Relaxed crystal structures

Li3Sb (P63/mmc), relaxed in HSE06+D3:
{"group": "P6_3/mmc", "cell": {"a": 4.516, "c": 7.983}, "sites": [["Li", "2b", 0, 0, 0.25], ["Li", "4f", "1/3", "2/3", 0.5884], ["Sb", "2c", "1/3", "2/3", 0.25]]}

Li3Sb (P63/mmc), relaxed in r2SCAN:
{"group": "P6_3/mmc", "cell": {"a": 4.679, "c": 8.329}, "sites": [["Li", "2b", 0, 0, 0.25], ["Li", "4f", "1/3", "2/3", 0.5877], ["Sb", "2c", "1/3", "2/3", 0.25]]}

K3Sb (P63/mmc), relaxed in HSE06+D3:
{"group": "P6_3/mmc", "cell": {"a": 5.908, "c": 10.434}, "sites": [["K", "2b", 0, 0, 0.25], ["K", "4f", "1/3", "2/3", 0.5834], ["Sb", "2c", "1/3", "2/3", 0.25]]}

Na3Sb (P63/mmc), relaxed in HSE06+D3:
{"group": "P6_3/mmc", "cell": {"a": 5.178, "c": 9.152}, "sites": [["Na", "2b", 0, 0, 0.25], ["Na", "4f", "1/3", "2/3", 0.5836], ["Sb", "2c", "1/3", "2/3", 0.25]]}

Li3N (P63/mmc), relaxed in HSE06+D3:
{"group": "P6_3/mmc", "cell": {"a": 3.396, "c": 6.049}, "sites": [["Li", "2b", 0, 0, 0.25], ["Li", "4f", "1/3", "2/3", 0.5792], ["N", "2c", "1/3", "2/3", 0.25]]}

K3As (P63/mmc), relaxed in HSE06+D3:
{"group": "P6_3/mmc", "cell": {"a": 5.634, "c": 9.955}, "sites": [["K", "2b", 0, 0, 0.25], ["K", "4f", "1/3", "2/3", 0.5816], ["As", "2c", "1/3", "2/3", 0.25]]}

Li3As (P63/mmc), relaxed in HSE06+D3:
{"group": "P6_3/mmc", "cell": {"a": 4.208, "c": 7.477}, "sites": [["Li", "2b", 0, 0, 0.25], ["Li", "4f", "1/3", "2/3", 0.5859], ["As", "2c", "1/3", "2/3", 0.25]]}

K3P (P63/mmc), relaxed in HSE06+D3:
{"group": "P6_3/mmc", "cell": {"a": 5.519, "c": 9.751}, "sites": [["K", "2b", 0, 0, 0.25], ["K", "4f", "1/3", "2/3", 0.5812], ["P", "2c", "1/3", "2/3", 0.25]]}

Li3P (P63/mmc), relaxed in HSE06+D3:
{"group": "P6_3/mmc", "cell": {"a": 4.088, "c": 7.269}, "sites": [["Li", "2b", 0, 0, 0.25], ["Li", "4f", "1/3", "2/3", 0.5853], ["P", "2c", "1/3", "2/3", 0.25]]}

Na3P (P63/mmc), relaxed in HSE06+D3:
{"group": "P6_3/mmc", "cell": {"a": 4.789, "c": 8.507}, "sites": [["Na", "2b", 0, 0, 0.25], ["Na", "4f", "1/3", "2/3", 0.5816], ["P", "2c", "1/3", "2/3", 0.25]]}

LaF3 (P63/mmc), relaxed in HSE06+D3:
{"group": "P6_3/mmc", "cell": {"a": 4.131, "c": 7.297}, "sites": [["La", "2c", "1/3", "2/3", 0.25], ["F", "2b", 0, 0, 0.25], ["F", "4f", "1/3", "2/3", 0.5798]]}
